Relaxed surfaces of TiNiSb (F-43m)

Miller indices refer to the conventional cell with roughly a = 5.9 Å. A slab's termination, or an adsorbate's site, needn't be the most stable one. Unless it was free, the lattice is the bulk crystal's, which may come from another functional.

A (110) slab with H added as an adsorbate (1 H, 10 Ni, 10 Sb and 10 Ti atoms), relaxed in r2SCAN with the first 18 atoms held:
31
Lattice="7.242 0 0 2.414 6.8399 0 0 0 23.0624" pbc="T T F"
Sb 2.487 1.76 5.93
Sb 7.315 5.18 5.93
Ti 0.051 0.037 6.189
Ti 4.879 3.456 6.189
Ni 7.28 2.592 6.289
Ni 4.866 6.012 6.289
Ti 8.428 3.406 8.148
Ti 6.014 6.825 8.148
Sb 5.99 1.677 8.187
Ni 3.582 2.538 8.232
Sb 3.576 5.097 8.187
Ni 8.41 5.958 8.232
Sb 2.37 1.678 10.281
Ni 7.2 2.536 10.281
Ti 4.802 3.402 10.281
Sb 7.198 5.098 10.281
Ni 4.786 5.956 10.281
Ti 9.63 6.822 10.281
Sb 5.982 1.672 12.314
Ni 3.577 2.528 12.361
Ti 8.414 3.396 12.418
Sb 3.558 5.085 12.381
Ni 8.398 5.956 12.36
Ti 5.993 6.811 12.42
Ni 7.219 2.55 14.311
Ni 4.826 5.982 14.289
Ti 7.237 0.065 14.388
Ti 4.886 3.395 14.39
Sb 2.464 1.74 14.624
Sb 7.288 5.165 14.625
H 6.229 1.861 15.359

A (110) slab with N added as an adsorbate (1 N, 10 Ni, 10 Sb and 10 Ti atoms, net moment 0.9 μB), relaxed in r2SCAN with the first 18 atoms held:
31
Lattice="7.242 0 0 2.414 6.8399 0 0 0 23.0624" pbc="T T F"
Sb 2.487 1.76 5.93
Sb 7.315 5.18 5.93
Ti 0.051 0.037 6.189
Ti 4.879 3.456 6.189
Ni 7.28 2.592 6.289
Ni 4.866 6.012 6.289
Ti 8.428 3.406 8.148
Ti 6.014 6.825 8.148
Sb 5.99 1.677 8.187
Ni 3.582 2.538 8.232
Sb 3.576 5.097 8.187
Ni 8.41 5.958 8.232
Sb 2.37 1.678 10.281
Ni 7.2 2.536 10.281
Ti 4.802 3.402 10.281
Sb 7.198 5.098 10.281
Ni 4.786 5.956 10.281
Ti 9.63 6.822 10.281
Sb 6.003 1.686 12.289
Ni 3.602 2.52 12.342
Ni 8.399 5.982 12.342
Ti 1.235 3.441 12.384
Sb 3.574 5.096 12.479
Ti 5.984 6.805 12.453
Ni 7.404 2.682 14.229
Ni 4.863 6.014 14.329
Ti 6.933 0.291 14.593
Sb 2.473 1.714 14.613
Ti 4.997 3.033 14.594
Sb 7.265 5.185 14.614
N 6.035 1.711 15.375

A (110) slab (10 Ni, 10 Sb and 10 Ti atoms), relaxed in r2SCAN with the first 18 atoms held:
30
Lattice="7.242 0 0 2.414 6.8399 0 0 0 23.0624" pbc="T T F"
Sb 2.487 1.76 5.93
Sb 7.315 5.18 5.93
Ti 0.051 0.037 6.189
Ti 4.879 3.456 6.189
Ni 7.28 2.592 6.289
Ni 4.866 6.012 6.289
Ti 8.428 3.406 8.148
Ti 6.014 6.825 8.148
Sb 5.99 1.677 8.187
Ni 3.582 2.538 8.232
Sb 3.576 5.097 8.187
Ni 8.41 5.958 8.232
Sb 2.37 1.678 10.281
Ni 7.2 2.536 10.281
Ti 4.802 3.402 10.281
Sb 7.198 5.098 10.281
Ni 4.786 5.956 10.281
Ti 9.63 6.822 10.281
Ni 3.581 2.536 12.33
Ni 8.408 5.957 12.33
Sb 5.988 1.676 12.375
Ti 8.425 3.404 12.414
Sb 3.573 5.095 12.375
Ti 6.011 6.824 12.415
Ni 7.281 2.593 14.272
Ni 4.865 6.011 14.273
Ti 0.049 0.035 14.371
Ti 4.878 3.455 14.371
Sb 2.484 1.758 14.631
Sb 7.312 5.178 14.631

A (111) slab (4 Ni, 4 Sb and 4 Ti atoms, net moment 1.1 μB), relaxed in r2SCAN with the first 6 atoms held:
12
Lattice="4.1812 0 0 -2.0906 3.621 0 0 0 26.6678" pbc="T T F"
Sb 0 2.414 10.77
Ni 0 0 11.63
Ti 2.091 1.207 12.478
Sb 0 0 14.19
Ni 2.091 1.207 15.05
Ti 0 2.414 15.898
Sb 2.091 1.207 7.298
Ni 0 2.414 8.293
Ti 0 0 8.996
Sb 2.091 1.207 17.641
Ni 0 2.414 18.418
Ti 0 0 19.26

A (331) slab (8 Ni, 8 Sb and 8 Ti atoms, net moment 0.9 μB), relaxed in r2SCAN with the first 10 atoms held:
24
Lattice="4.1812 0 0 2.0906 9.1217 0 0 0 24.8833" pbc="T T F"
Ni 2.091 6.257 10.409
Sb 4.181 4.813 10.745
Ti 4.181 1.932 11.423
Ni 2.091 0.498 11.767
Sb 2.091 8.176 12.103
Ti 2.091 5.295 12.78
Ni 4.181 3.861 13.125
Sb 2.091 2.417 13.46
Ti 4.181 8.658 14.138
Ni 2.091 7.224 14.482
Ti 4.181 0.817 7.668
Sb 2.091 7.091 7.868
Ni 4.181 8.651 7.902
Ti 2.091 4.386 8.752
Ni 4.181 2.953 9.034
Sb 2.091 1.528 9.391
Ti 4.181 7.677 10.057
Sb 4.181 5.789 14.778
Ti 4.181 2.775 15.544
Ni 2.091 1.397 15.777
Sb 2.091 9.023 16.343
Ti 2.091 6.132 16.743
Ni 4.181 4.721 16.956
Sb 2.091 3.341 17.6

A (100) slab (16 Ni, 16 Sb and 16 Ti atoms), relaxed in r2SCAN:
48
Lattice="8.3624 0 0 0 8.3722 0 0 0 26.5331" pbc="T T F"
Ni 4.181 2.09 7.79
Ni 0 6.276 7.79
Sb 1.915 2.087 8.643
Sb 6.448 2.087 8.643
Sb 2.267 6.273 8.643
Sb 6.096 6.273 8.643
Ti 4.181 0.031 8.978
Ti 4.181 4.145 8.981
Ti 0 4.217 8.978
Ti 0 8.331 8.981
Ni 2.09 4.178 10.357
Ni 6.272 4.178 10.357
Ni 2.091 8.364 10.357
Ni 6.272 8.364 10.357
Ti 2.084 2.085 11.703
Ti 6.279 2.085 11.703
Ti 2.098 6.271 11.703
Ti 6.265 6.271 11.703
Sb 0 4.178 11.85
Sb 4.181 8.364 11.85
Sb 4.181 4.177 11.851
Sb 0 8.363 11.851
Ni 0 2.084 13.282
Ni 4.181 2.085 13.262
Ni 0 6.271 13.262
Ni 4.181 6.27 13.282
Sb 2.093 2.085 14.692
Sb 6.269 2.085 14.692
Sb 2.088 6.271 14.692
Sb 6.275 6.271 14.692
Ti 0 4.177 14.834
Ti 4.181 4.179 14.836
Ti 0 8.365 14.836
Ti 4.181 8.363 14.834
Ni 2.089 4.178 16.181
Ni 6.273 4.178 16.181
Ni 2.092 8.364 16.181
Ni 6.27 8.364 16.181
Ti 2.066 2.084 17.565
Ti 6.297 2.084 17.565
Ti 2.115 6.27 17.565
Ti 6.247 6.27 17.565
Sb 4.181 0.164 17.89
Sb 4.181 4.01 17.892
Sb 0 4.35 17.89
Sb 0 8.196 17.892
Ni 0 2.088 18.745
Ni 4.181 6.274 18.745
